Relaxed structures from a DFT study of Ru on Mo's site at the 1/2⟨111⟩ screw dislocation in Mo (Im-3m)

They can include metastable forms and reference structures, such as a clean host or a free molecule. Learned potentials proposed many of the starting structures, and made any amorphous part.

The defect in the dipole's cell (Mo692Ru), relaxed in PBEsol with the first 510 atoms held:
693
Lattice="26.8772 -24.396 1.3538 26.8772 24.396 -1.3538 0 0 8.1315" pbc="T T T"
Mo 27.551 21.079 -1.038
Mo 37.763 12.198 -0.619
Mo 18.612 9.994 -0.378
Mo 33.944 9.976 -0.445
Mo 33.944 14.419 -0.445
Mo 18.619 5.584 -0.28
Mo 22.465 7.778 -0.258
Mo 30.125 7.75 -0.296
Mo 26.304 9.98 -0.275
Mo 22.466 12.197 -0.3
Mo 30.128 12.197 -0.337
Mo 26.304 14.414 -0.275
Mo 22.464 16.616 -0.258
Mo 30.125 16.645 -0.294
Mo 30.104 3.303 -0.164
Mo 26.291 5.543 -0.197
Mo 26.291 18.851 -0.195
Mo 30.104 21.093 -0.162
Mo 18.591 1.157 -0.052
Mo 9.552 3.385 -0.087
Mo 22.445 3.35 -0.132
Mo 26.25 1.105 -0.048
Mo 26.25 23.29 -0.046
Mo 9.573 7.785 0.066
Mo 18.54 -3.298 0.217
Mo 14.756 -1.093 0.219
Mo 40.31 7.77 0.152
Mo 13.46 5.582 0.335
Mo 13.452 9.99 0.295
Mo 36.489 9.981 0.348
Mo 36.489 14.414 0.348
Mo 4.481 -1.073 0.375
Mo 50.574 -1.123 0.409
Mo 14.707 -5.544 0.492
Mo 8.275 1.167 0.533
Mo 17.328 7.789 0.514
Mo 32.672 7.75 0.537
Mo 32.672 12.197 0.495
Mo 32.671 16.646 0.538
Mo 4.43 3.369 0.609
Mo 21.183 9.991 0.593
Mo 28.854 9.975 0.601
Mo 25.027 12.197 0.622
Mo 21.183 14.403 0.593
Mo 28.854 14.42 0.602
Mo 10.887 -7.77 0.749
Mo 13.476 1.164 0.683
Mo 17.332 3.379 0.684
Mo 28.844 5.531 0.683
Mo 46.68 5.524 0.719
Mo 21.181 5.573 0.682
Mo 25.023 7.767 0.661
Mo 25.022 16.627 0.661
Mo 28.843 18.864 0.685
Mo 10.882 -3.336 0.824
Mo 28.804 1.088 0.845
Mo 24.998 3.333 0.777
Mo 8.274 5.585 0.841
Mo 24.997 21.062 0.779
Mo 24.946 -1.106 0.948
Mo 21.143 1.14 0.86
Mo 42.856 7.758 0.922
Mo 7.066 -5.528 0.996
Mo 17.288 -1.068 1.019
Mo 24.905 -18.852 1.096
Mo 24.905 -5.544 1.097
Mo 21.092 -3.304 1.065
Mo 12.16 3.405 1.129
Mo 12.16 7.783 1.13
Mo 39.037 9.986 1.128
Mo 32.578 -18.811 1.182
Mo 21.071 -16.646 1.194
Mo 28.732 -16.617 1.158
Mo 24.893 -14.415 1.175
Mo 21.069 -12.198 1.237
Mo 28.731 -12.198 1.2
Mo 24.893 -9.98 1.175
Mo 21.071 -7.75 1.196
Mo 28.732 -7.779 1.159
Mo 7.031 -1.067 1.238
Mo 17.253 -14.42 1.345
Mo 32.585 -14.402 1.279
Mo 17.252 -9.977 1.346
Mo 17.254 -5.528 1.26
Mo 35.217 7.758 1.334
Mo 16.033 9.992 1.327
Mo 35.216 12.198 1.302
Mo 35.217 16.638 1.335
Mo 13.438 -3.337 1.432
Mo 3.176 1.141 1.397
Mo 49.269 1.088 1.41
Mo 16.046 5.584 1.418
Mo 31.4 9.973 1.448
Mo 31.4 14.422 1.449
Mo 13.434 -12.198 1.52
Mo 13.433 -7.771 1.506
Mo 31.394 5.524 1.536
Mo 19.9 7.787 1.502
Mo 23.747 9.985 1.53
Mo 19.897 12.197 1.456
Mo 27.58 12.197 1.513
Mo 23.747 14.409 1.53
Mo 31.394 18.871 1.538
Mo 10.846 1.166 1.581
Mo 6.988 3.379 1.576
Mo 19.891 3.368 1.649
Mo 23.737 5.558 1.61
Mo 27.576 7.757 1.552
Mo 27.576 16.637 1.553
Mo 23.736 18.836 1.611
Mo 16.045 1.166 1.726
Mo 27.551 3.316 1.671
Mo 27.551 21.079 1.672
Mo 27.5 -23.273 1.845
Mo 9.613 -5.544 1.763
Mo 27.5 -1.123 1.845
Mo 23.697 1.122 1.766
Mo 23.645 -21.079 1.938
Mo 23.645 -3.317 1.94
Mo 19.838 -1.074 1.882
Mo 10.861 5.582 1.923
Mo 41.585 9.981 1.909
Mo 27.46 -18.837 2
Mo 27.46 -5.559 2.001
Mo 5.78 -3.297 2.04
Mo 9.564 -1.092 2.039
Mo 23.621 -16.638 2.058
Mo 31.297 -16.608 2.109
Mo 27.449 -14.409 2.081
Mo 23.616 -12.198 2.098
Mo 27.449 -9.986 2.081
Mo 23.62 -7.758 2.059
Mo 19.802 -5.525 2.075
Mo 15.989 -3.308 2.129
Mo 37.763 7.77 2.105
Mo 37.763 12.198 2.091
Mo 19.796 -14.423 2.162
Mo 31.3 -12.198 2.155
Mo 19.796 -9.974 2.163
Mo 1.927 -1.089 2.201
Mo 14.747 7.785 2.193
Mo 35.164 -14.403 2.285
Mo 15.981 -12.198 2.309
Mo 15.98 -7.759 2.277
Mo 51.823 1.105 2.303
Mo 5.729 1.157 2.31
Mo 14.768 3.384 2.347
Mo 18.612 9.994 2.332
Mo 33.944 9.976 2.265
Mo 33.944 14.419 2.266
Mo 47.969 3.303 2.419
Mo 18.619 5.584 2.431
Mo 30.125 7.75 2.415
Mo 26.304 9.98 2.436
Mo 22.466 12.197 2.411
Mo 30.128 12.197 2.373
Mo 26.304 14.414 2.436
Mo 30.125 16.645 2.417
Mo 12.16 -9.986 2.483
Mo 12.16 -5.555 2.483
Mo 12.159 -1.109 2.486
Mo 30.104 3.303 2.546
Mo 26.291 5.543 2.514
Mo 22.465 7.778 2.452
Mo 22.464 16.616 2.452
Mo 26.291 18.851 2.515
Mo 30.104 21.093 2.549
Mo 9.552 3.385 2.624
Mo 22.445 3.35 2.579
Mo 26.25 1.105 2.663
Mo 18.591 1.157 2.659
Mo 26.25 23.29 2.665
Mo 26.199 -21.062 2.832
Mo 8.331 -3.307 2.838
Mo 26.198 -3.333 2.834
Mo 22.392 -1.089 2.766
Mo 9.573 7.785 2.777
Mo 22.353 -18.865 2.926
Mo 30.016 -18.822 2.929
Mo 26.174 -16.628 2.949
Mo 26.174 -7.768 2.95
Mo 22.352 -5.531 2.928
Mo 18.54 -3.298 2.928
Mo 14.756 -1.093 2.93
Mo 40.31 7.77 2.862
Mo 22.342 -14.42 3.009
Mo 30.013 -14.404 3.018
Mo 26.17 -12.198 2.989
Mo 22.342 -9.975 3.01
Mo 30.013 -9.992 3.018
Mo 13.46 5.582 3.046
Mo 13.452 9.99 3.005
Mo 18.525 -16.647 3.072
Mo 33.869 -16.606 3.099
Mo 18.525 -12.198 3.116
Mo 18.525 -7.75 3.074
Mo 4.481 -1.073 3.086
Mo 50.574 -1.123 3.12
Mo 36.489 9.981 3.058
Mo 36.489 14.414 3.059
Mo 14.707 -5.544 3.203
Mo 8.275 1.167 3.243
Mo 17.328 7.789 3.224
Mo 32.672 7.75 3.247
Mo 32.672 12.197 3.205
Mo 32.671 16.646 3.249
Mo 37.745 -14.406 3.317
Mo 14.708 -9.982 3.263
Mo 4.43 3.369 3.32
Mo 21.183 9.991 3.303
Mo 28.854 9.975 3.312
Mo 25.027 12.197 3.332
Mo 21.183 14.403 3.303
Mo 28.854 14.42 3.313
Mo 13.476 1.164 3.394
Mo 17.332 3.379 3.394
Mo 28.844 5.531 3.393
Mo 46.68 5.524 3.429
Mo 21.181 5.573 3.393
Mo 25.023 7.767 3.371
Mo 25.022 16.627 3.372
Mo 28.844 18.864 3.396
Mo 10.887 -7.77 3.459
Mo 10.882 -3.336 3.535
Mo 24.998 3.333 3.488
Mo 24.997 21.062 3.489
Mo 21.143 1.14 3.571
Mo 28.804 1.088 3.556
Mo 8.274 5.585 3.552
Mo 42.856 7.758 3.633
Mo 28.753 -21.045 3.743
Mo 7.066 -5.528 3.707
Mo 17.288 -1.068 3.73
Mo 24.946 -1.106 3.658
Mo 24.905 -18.852 3.806
Mo 24.905 -5.544 3.808
Mo 21.092 -3.304 3.775
Mo 12.16 3.405 3.839
Mo 12.16 7.783 3.84
Mo 39.037 9.986 3.839
Mo 32.578 -18.811 3.893
Mo 21.071 -16.646 3.905
Mo 28.732 -16.617 3.869
Mo 24.893 -14.415 3.885
Mo 21.069 -12.198 3.948
Mo 28.731 -12.198 3.911
Mo 24.893 -9.98 3.886
Mo 21.071 -7.75 3.906
Mo 28.732 -7.779 3.869
Mo 7.031 -1.067 3.949
Mo 32.585 -14.402 3.989
Mo 17.254 -5.528 3.97
Mo 35.217 7.758 4.045
Mo 16.033 9.992 4.037
Mo 35.216 12.198 4.013
Mo 35.217 16.638 4.045
Mo 17.253 -14.42 4.055
Mo 17.253 -9.977 4.056
Mo 13.438 -3.337 4.143
Mo 3.176 1.141 4.108
Mo 49.269 1.088 4.12
Mo 16.046 5.584 4.129
Mo 13.434 -12.198 4.23
Mo 13.433 -7.771 4.217
Mo 31.394 5.524 4.246
Mo 19.9 7.787 4.213
Mo 23.747 9.985 4.24
Mo 31.4 9.973 4.158
Mo 19.897 12.197 4.166
Mo 27.58 12.197 4.223
Mo 23.747 14.409 4.24
Mo 31.4 14.422 4.159
Mo 31.394 18.871 4.248
Mo 10.846 1.166 4.292
Mo 6.988 3.379 4.286
Mo 23.737 5.558 4.321
Mo 27.576 7.757 4.262
Mo 27.576 16.637 4.264
Mo 23.736 18.836 4.321
Mo 16.045 1.166 4.437
Mo 27.551 3.316 4.381
Mo 19.891 3.368 4.359
Mo 27.551 21.079 4.383
Mo 9.613 -5.544 4.473
Mo 23.697 1.122 4.476
Mo 27.5 -23.273 4.556
Mo 23.645 -21.079 4.649
Mo 19.838 -1.074 4.593
Mo 27.5 -1.123 4.556
Mo 10.861 5.582 4.634
Mo 41.585 9.981 4.619
Mo 27.46 -18.837 4.71
Mo 27.46 -5.559 4.711
Mo 23.645 -3.317 4.651
Mo 9.564 -1.092 4.749
Mo 23.621 -16.638 4.768
Mo 31.297 -16.608 4.82
Mo 27.449 -14.409 4.792
Mo 23.616 -12.198 4.809
Mo 27.449 -9.986 4.792
Mo 23.62 -7.758 4.77
Mo 19.802 -5.525 4.785
Mo 5.78 -3.298 4.751
Mo 15.989 -3.308 4.839
Mo 37.763 7.77 4.815
Mo 37.763 12.198 4.802
Mo 19.796 -14.423 4.873
Mo 31.3 -12.198 4.865
Mo 19.796 -9.974 4.874
Mo 1.927 -1.089 4.911
Mo 14.747 7.785 4.903
Mo 35.164 -14.403 4.996
Mo 15.981 -12.198 5.019
Mo 15.98 -7.759 4.987
Mo 51.823 1.105 5.013
Mo 5.729 1.157 5.021
Mo 18.612 9.994 5.043
Mo 33.944 9.976 4.976
Mo 33.944 14.419 4.976
Mo 47.969 3.303 5.129
Mo 14.768 3.384 5.058
Mo 18.619 5.584 5.141
Mo 30.125 7.75 5.125
Mo 26.304 9.98 5.146
Mo 22.466 12.197 5.121
Mo 30.128 12.197 5.084
Mo 26.304 14.414 5.146
Mo 30.125 16.645 5.127
Mo 12.16 -9.986 5.193
Mo 12.16 -5.555 5.193
Mo 12.159 -1.109 5.196
Mo 26.291 5.543 5.224
Mo 22.465 7.778 5.163
Mo 22.464 16.616 5.163
Mo 26.291 18.851 5.226
Mo 30.104 3.303 5.257
Mo 9.552 3.385 5.334
Mo 22.445 3.35 5.289
Mo 30.104 21.093 5.259
Mo 26.25 1.105 5.373
Mo 18.591 1.157 5.369
Mo 26.25 23.29 5.375
Mo 26.199 -21.062 5.543
Mo 8.331 -3.307 5.549
Mo 26.198 -3.333 5.544
Mo 22.392 -1.089 5.476
Mo 9.573 7.785 5.487
Mo 22.353 -18.865 5.636
Mo 30.016 -18.822 5.64
Mo 22.352 -5.531 5.639
Mo 18.54 -3.298 5.638
Mo 14.756 -1.093 5.64
Mo 40.31 7.77 5.573
Mo 26.174 -16.628 5.66
Mo 22.342 -14.42 5.719
Mo 30.013 -14.404 5.729
Mo 26.17 -12.198 5.7
Mo 22.342 -9.975 5.72
Mo 30.013 -9.992 5.729
Mo 26.174 -7.768 5.661
Mo 13.452 9.99 5.716
Mo 18.525 -16.647 5.783
Mo 33.869 -16.606 5.809
Mo 18.525 -12.198 5.827
Mo 18.525 -7.75 5.785
Mo 4.481 -1.073 5.796
Mo 50.574 -1.123 5.83
Mo 13.46 5.582 5.756
Mo 36.489 9.981 5.769
Mo 36.489 14.414 5.769
Mo 14.707 -5.544 5.913
Mo 17.328 7.789 5.935
Mo 32.672 12.197 5.916
Mo 37.745 -14.406 6.027
Mo 14.708 -9.982 5.973
Mo 8.275 1.167 5.954
Mo 4.43 3.369 6.03
Mo 32.672 7.75 5.958
Mo 21.183 9.991 6.014
Mo 28.854 9.975 6.022
Mo 25.027 12.197 6.043
Mo 21.183 14.403 6.014
Mo 28.854 14.42 6.024
Mo 32.671 16.646 5.96
Mo 13.476 1.164 6.105
Mo 17.332 3.379 6.105
Mo 28.844 5.531 6.104
Mo 46.68 5.524 6.14
Mo 21.181 5.573 6.103
Mo 25.023 7.767 6.082
Mo 25.022 16.627 6.083
Mo 28.844 18.864 6.107
Mo 10.887 -7.77 6.17
Mo 10.882 -3.336 6.245
Mo 24.998 3.333 6.198
Mo 24.997 21.062 6.2
Mo 21.143 1.14 6.281
Mo 28.804 1.088 6.266
Mo 8.274 5.585 6.262
Mo 42.856 7.758 6.343
Mo 7.066 -5.528 6.417
Mo 17.288 -1.068 6.44
Mo 24.946 -1.106 6.369
Mo 28.753 -21.045 6.454
Mo 24.905 -18.852 6.517
Mo 24.905 -5.544 6.518
Mo 21.092 -3.304 6.486
Mo 39.037 9.986 6.549
Mo 32.578 -18.811 6.603
Mo 21.071 -16.646 6.615
Mo 28.732 -16.617 6.579
Mo 24.893 -14.415 6.596
Mo 28.731 -12.198 6.621
Mo 24.893 -9.98 6.596
Mo 21.071 -7.75 6.617
Mo 28.732 -7.779 6.58
Mo 12.16 3.405 6.55
Mo 12.16 7.783 6.551
Mo 32.585 -14.402 6.7
Mo 21.069 -12.198 6.658
Mo 17.254 -5.528 6.681
Mo 7.031 -1.067 6.659
Mo 16.033 9.992 6.748
Mo 35.216 12.198 6.724
Mo 17.253 -14.42 6.766
Mo 17.253 -9.977 6.767
Mo 3.176 1.141 6.819
Mo 49.269 1.088 6.83
Mo 16.046 5.584 6.839
Mo 35.217 7.758 6.756
Mo 35.217 16.638 6.756
Mo 13.434 -12.198 6.941
Mo 13.433 -7.771 6.927
Mo 13.438 -3.337 6.854
Mo 19.9 7.787 6.924
Mo 31.4 9.973 6.869
Mo 19.897 12.197 6.877
Mo 27.58 12.197 6.934
Mo 31.4 14.422 6.87
Mo 10.846 1.166 7.003
Mo 6.988 3.379 6.997
Mo 31.394 5.524 6.957
Mo 23.737 5.558 7.032
Mo 27.576 7.757 6.973
Mo 23.747 9.985 6.951
Mo 23.747 14.409 6.951
Mo 27.576 16.637 6.974
Mo 23.736 18.836 7.032
Mo 31.394 18.871 6.959
Mo 16.045 1.166 7.148
Mo 27.551 3.316 7.092
Mo 19.891 3.368 7.07
Mo 9.613 -5.544 7.184
Mo 23.697 1.122 7.187
Mo 27.5 -23.273 7.266
Mo 19.838 -1.074 7.304
Mo 27.5 -1.123 7.266
Mo 10.861 5.582 7.345
Mo 41.585 9.981 7.329
Mo 23.645 -21.079 7.359
Mo 27.46 -18.837 7.421
Mo 27.46 -5.559 7.421
Mo 23.645 -3.317 7.361
Mo 23.621 -16.638 7.479
Mo 31.297 -16.608 7.53
Mo 27.449 -14.409 7.502
Mo 23.616 -12.198 7.519
Mo 27.449 -9.986 7.502
Mo 23.62 -7.758 7.48
Mo 19.802 -5.525 7.496
Mo 5.78 -3.297 7.462
Mo 15.989 -3.308 7.55
Mo 9.564 -1.092 7.46
Mo 37.763 7.77 7.526
Mo 19.796 -14.423 7.583
Mo 31.3 -12.198 7.575
Mo 19.796 -9.974 7.584
Mo 1.927 -1.089 7.622
Mo 14.747 7.785 7.614
Mo 35.164 -14.403 7.705
Mo 15.981 -12.198 7.729
Mo 15.98 -7.759 7.698
Mo 51.823 1.105 7.724
Mo 5.729 1.157 7.732
Mo 47.969 3.303 7.84
Mo 14.768 3.384 7.769
Mo 12.16 -9.986 7.904
Mo 12.16 -5.555 7.904
Mo 12.159 -1.109 7.907
Mo 22.392 -1.089 8.187
Mo 26.199 -21.062 8.253
Mo 22.353 -18.865 8.346
Mo 22.352 -5.531 8.349
Mo 8.33 -3.307 8.26
Mo 26.198 -3.333 8.254
Mo 30.016 -18.822 8.35
Mo 26.174 -16.628 8.37
Mo 22.342 -14.42 8.429
Mo 30.013 -14.404 8.439
Mo 26.17 -12.198 8.41
Mo 22.342 -9.975 8.43
Mo 30.013 -9.992 8.439
Mo 26.174 -7.768 8.371
Mo 18.525 -16.647 8.493
Mo 33.869 -16.606 8.519
Mo 18.525 -12.198 8.537
Mo 18.525 -7.75 8.495
Mo 37.745 -14.406 8.737
Mo 14.708 -9.982 8.684
Mo 28.753 -21.045 9.164
Mo 14.742 12.197 -0.55
Mo 18.612 14.402 -0.377
Mo 44.131 5.526 -0.094
Mo 37.763 -1.186 0.081
Mo 40.311 3.334 0.082
Mo 33.885 -3.38 0.195
Mo 46.762 -3.369 0.301
Mo 42.906 -1.164 0.398
Mo 36.489 5.545 0.405
Mo 46.712 1.072 0.531
Mo 17.322 12.198 0.468
Mo 37.745 -9.994 0.604
Mo 37.728 -5.63 0.573
Mo 36.447 1.089 0.666
Mo 32.658 3.297 0.678
Mo 21.178 18.823 0.686
Mo 41.624 -7.788 0.836
Mo 42.865 3.308 0.779
Mo 32.616 -1.159 0.936
Mo 41.629 -3.371 1.021
Mo 28.755 -3.35 1.029
Mo 45.488 -5.583 1.08
Mo 39.02 1.109 1.128
Mo 39.036 5.555 1.127
Mo 32.584 -5.583 1.171
Mo 36.486 -3.396 1.225
Mo 49.318 -3.35 1.225
Mo 32.584 -9.994 1.277
Mo 45.461 -1.158 1.315
Mo 16.034 14.402 1.327
Mo 36.454 -12.2 1.45
Mo 36.447 -7.795 1.422
Mo 35.209 3.304 1.474
Mo 19.899 16.609 1.504
Mo 40.33 -9.992 1.649
Mo 41.628 1.099 1.585
Mo 45.417 3.297 1.576
Mo 40.324 -5.577 1.677
Mo 31.361 1.072 1.721
Mo 35.174 -1.17 1.846
Mo 44.202 -7.788 1.869
Mo 41.583 5.544 1.851
Mo 31.316 -3.368 1.951
Mo 31.298 -7.786 2.105
Mo 44.209 -3.378 2.058
Mo 35.156 -5.582 2.184
Mo 40.387 -1.103 2.177
Mo 48.017 -1.142 2.22
Mo 37.758 3.34 2.174
Mo 14.741 12.198 2.161
Mo 35.164 -9.991 2.283
Mo 33.942 5.527 2.349
Mo 18.612 14.402 2.333
Mo 44.163 1.069 2.388
Mo 39.037 -12.199 2.482
Mo 39.039 -7.786 2.483
Mo 39.05 -3.372 2.46
Mo 33.912 1.065 2.577
Mo 44.132 5.528 2.617
Mo 30.059 -1.141 2.744
Mo 42.911 -5.577 2.774
Mo 37.72 -1.145 2.807
Mo 40.313 3.336 2.792
Mo 30.019 -5.573 2.924
Mo 33.886 -3.377 2.899
Mo 46.759 -3.368 3.013
Mo 33.875 -12.197 3.143
Mo 33.868 -7.788 3.095
Mo 42.921 -1.163 3.114
Mo 36.489 5.543 3.115
Mo 46.713 1.071 3.242
Mo 17.322 12.198 3.178
Mo 37.744 -9.993 3.315
Mo 37.748 -5.57 3.27
Mo 36.447 1.095 3.372
Mo 32.658 3.296 3.388
Mo 21.177 18.822 3.397
Mo 41.619 -7.779 3.542
Mo 42.865 3.308 3.492
Mo 32.613 -1.158 3.645
Mo 41.637 -3.384 3.726
Mo 28.756 -3.35 3.739
Mo 45.492 -5.583 3.792
Mo 39.037 1.126 3.837
Mo 39.036 5.556 3.839
Mo 32.581 -5.582 3.881
Mo 36.437 -3.383 3.944
Mo 49.317 -3.351 3.936
Mo 32.585 -9.993 3.987
Mo 45.461 -1.158 4.03
Mo 16.032 14.405 4.036
Mo 36.455 -7.778 4.13
Mo 36.455 -12.198 4.16
Mo 35.209 3.308 4.185
Mo 19.899 16.609 4.215
Mo 41.627 1.094 4.303
Mo 45.415 3.296 4.287
Mo 40.33 -9.993 4.358
Mo 40.325 -5.57 4.401
Mo 31.361 1.072 4.432
Mo 44.205 -7.789 4.577
Mo 35.154 -1.162 4.56
Mo 41.584 5.543 4.562
Mo 31.314 -3.367 4.661
Mo 31.297 -7.786 4.817
Mo 44.188 -3.378 4.774
Mo 35.162 -5.577 4.897
Mo 40.354 -1.146 4.868
Mo 48.015 -1.142 4.931
Mo 37.761 3.337 4.885
Mo 14.742 12.196 4.871
Mo 35.162 -9.994 4.993
Mo 18.612 14.401 5.044
Mo 44.162 1.065 5.098
Mo 33.942 5.528 5.059
Mo 39.037 -12.199 5.192
Mo 39.034 -7.786 5.189
Mo 39.024 -3.372 5.204
Mo 33.911 1.069 5.288
Mo 44.132 5.528 5.327
Mo 42.917 -5.583 5.488
Mo 30.057 -1.141 5.455
Mo 37.688 -1.104 5.5
Mo 40.316 3.34 5.503
Mo 30.018 -5.572 5.634
Mo 33.864 -3.377 5.615
Mo 46.758 -3.369 5.723
Mo 33.871 -7.787 5.803
Mo 42.899 -1.17 5.828
Mo 36.49 5.544 5.826
Mo 33.875 -12.197 5.853
Mo 17.322 12.198 5.889
Mo 37.744 -9.992 6.024
Mo 37.749 -5.577 5.994
Mo 46.712 1.071 5.953
Mo 36.446 1.099 6.089
Mo 32.657 3.298 6.099
Mo 21.178 18.822 6.107
Mo 42.864 3.304 6.203
Mo 41.627 -7.795 6.25
Mo 41.588 -3.398 6.445
Mo 28.755 -3.35 6.45
Mo 32.613 -1.158 6.359
Mo 45.489 -5.584 6.502
Mo 39.055 1.108 6.546
Mo 32.585 -5.583 6.593
Mo 36.442 -3.369 6.648
Mo 49.318 -3.351 6.646
Mo 39.036 5.555 6.55
Mo 32.585 -9.993 6.697
Mo 45.458 -1.16 6.739
Mo 16.035 14.401 6.748
Mo 36.45 -7.787 6.836
Mo 36.455 -12.198 6.87
Mo 35.208 3.308 6.897
Mo 19.898 16.609 6.925
Mo 41.626 1.088 7.009
Mo 45.416 3.297 6.997
Mo 40.329 -9.994 7.069
Mo 40.346 -5.63 7.099
Mo 31.362 1.072 7.143
Mo 44.203 -7.79 7.29
Mo 35.168 -1.163 7.276
Mo 41.584 5.544 7.272
Mo 31.311 -3.368 7.373
Mo 31.298 -7.786 7.527
Mo 44.188 -3.381 7.478
Mo 35.163 -5.584 7.606
Mo 40.311 -1.189 7.595
Mo 48.016 -1.142 7.641
Mo 37.762 3.335 7.595
Mo 35.162 -9.994 7.703
Mo 44.159 1.066 7.807
Mo 33.943 5.526 7.77
Mo 39.037 -12.2 7.903
Mo 39.037 -7.792 7.901
Ru 39.033 -3.529 7.895
Mo 33.914 1.066 7.999
Mo 42.91 -5.585 8.197
Mo 30.059 -1.141 8.166
Mo 30.019 -5.573 8.345
Mo 33.871 -7.789 8.514
Mo 33.875 -12.197 8.563
